Relaxed structures: P63/mmc Zr(10-10) on I41/amd YVO4(110)

2 cells of Zr(10-10) on 1 of YVO4(110), with [1-213] along [1-1-1]; the film is strained by −2.3% and −2.9% in the plane and +2.7% along its normal. The learned potential PET-MAD placed the film on the substrate, for up to three pairs of terminations. DFT then relaxed up to 6 Å on each side of the interface, with the rest of the substrate held and the rest of the film rigid, and the same atoms of each slab alone.

The interface (32 O, 8 V, 8 Y and 20 Zr atoms), relaxed in r2SCAN+rVV10:
68
Lattice="5.9249 0 0 -2.5927 5.3275 0 0 0 46.08" pbc="T T F"
O 4.615 1.211 6.567
O -1.274 4.115 6.559
V -1.297 2.665 7.43
Y 2.96 0.001 7.659
O 3.195 2.297 8.38
O 0.129 3.033 8.39
O 1.379 0.421 9.151
O 1.947 4.912 9.157
Y 1.666 2.664 10.015
V 0 0.001 10.068
O -0.196 1.411 10.989
O 3.533 3.914 10.982
O 2.764 1.415 11.636
O 0.569 3.912 11.638
V 2.962 0 12.568
Y -1.296 2.664 12.568
O 4.33 0.435 13.497
O -0.998 4.892 13.497
O 0.298 2.228 14.151
O 3.034 3.099 14.151
Y 0 0 15.08
V 1.666 2.664 15.08
O 1.873 1.244 16.009
O 1.459 4.084 16.009
O 4.836 1.244 16.663
O -1.504 4.084 16.663
Y 2.962 0 17.591
V -1.296 2.664 17.591
O 3.261 2.228 18.52
O 0.071 3.099 18.52
O 1.368 0.435 19.174
O 1.964 4.892 19.174
V 0 0 20.103
Y 1.666 2.664 20.103
O -0.197 1.404 21.068
O 3.554 3.923 21.056
O 2.758 1.489 21.676
O 0.579 3.881 21.692
V 2.907 0.02 22.525
Y -1.244 2.649 22.656
O -1.054 4.899 23.435
O 4.227 0.48 23.516
O 0.305 2.175 24.582
O 3.591 3.052 24.752
Y 3.193 5.282 24.918
V 2.128 2.216 25.614
O 1.79 0.292 26.139
Zr -0.557 3.223 26.143
O 1.441 4.083 26.087
Zr 3.645 0.59 27.239
Zr 0.745 0.807 28.049
Zr 2.301 3.428 28.095
Zr 4.56 2.219 29.86
Zr 0.22 4.771 29.962
Zr 3.18 4.827 30.934
Zr 1.576 2.126 30.977
Zr 3.685 0.806 32.756
Zr -0.574 3.47 32.756
Zr 0.723 0.808 33.838
Zr 2.389 3.472 33.838
Zr 4.522 2.148 35.602
Zr 0.264 4.811 35.602
Zr 1.56 2.15 36.716
Zr 3.226 4.814 36.716
Zr 3.689 0.811 38.43
Zr -0.569 3.475 38.43
Zr 0.721 0.818 39.505
Zr 2.387 3.481 39.505

The slab of I41/amd YVO4(110) alone (32 O, 8 V and 8 Y atoms), relaxed in r2SCAN+rVV10:
48
Lattice="5.9249 0 0 -2.5927 5.3275 0 0 0 33.6" pbc="T T F"
O 4.615 1.211 7.033
O -1.274 4.115 7.025
V -1.297 2.665 7.896
Y 2.96 0.001 8.125
O 3.195 2.297 8.846
O 0.129 3.033 8.856
O 1.379 0.421 9.617
O 1.947 4.912 9.623
V 0 0.001 10.534
Y 1.666 2.664 10.481
O 3.533 3.914 11.448
O -0.196 1.411 11.455
O 2.764 1.415 12.102
O 0.569 3.912 12.104
V 2.962 0 13.034
Y -1.296 2.664 13.034
O 4.33 0.435 13.963
O -0.998 4.892 13.963
O 0.298 2.228 14.617
O 3.034 3.099 14.617
Y 0 0 15.546
V 1.666 2.664 15.546
O 1.873 1.244 16.474
O 1.459 4.084 16.474
O 4.836 1.244 17.128
O -1.504 4.084 17.128
Y 2.962 0 18.057
V -1.296 2.664 18.057
O 3.261 2.228 18.986
O 0.071 3.099 18.986
O 1.368 0.435 19.64
O 1.964 4.892 19.64
V 0 0 20.569
Y 1.666 2.664 20.569
O -0.203 1.414 21.502
O 3.535 3.913 21.501
O 2.76 1.407 22.144
O 0.572 3.92 22.145
V 2.962 0 23.07
Y 4.628 2.663 23.11
O 4.346 0.421 23.984
O -1.016 4.907 23.982
O 0.24 2.302 24.735
O 3.091 3.025 24.735
Y 3.331 5.326 25.486
V 1.665 2.663 25.689
O 1.644 1.213 26.561
O 1.688 4.112 26.561

The strained slab of P63/mmc Zr(10-10) alone (20 Zr atoms), relaxed in r2SCAN+rVV10:
20
Lattice="5.9249 0 0 -2.5927 5.3275 0 0 0 25.6" pbc="T T F"
Zr 3.678 0.757 6.605
Zr -0.579 3.421 6.605
Zr 0.718 0.756 7.634
Zr 2.385 3.42 7.631
Zr 4.515 2.087 9.382
Zr 0.257 4.75 9.383
Zr 1.554 2.086 10.514
Zr 3.22 4.75 10.514
Zr 3.681 0.752 12.264
Zr -0.577 3.416 12.264
Zr 0.719 0.754 13.345
Zr 2.385 3.418 13.345
Zr 4.519 2.094 15.11
Zr 0.26 4.757 15.11
Zr 1.556 2.096 16.223
Zr 3.223 4.76 16.223
Zr 3.686 0.757 17.937
Zr -0.573 3.421 17.937
Zr 0.717 0.763 19.012
Zr 2.383 3.427 19.012
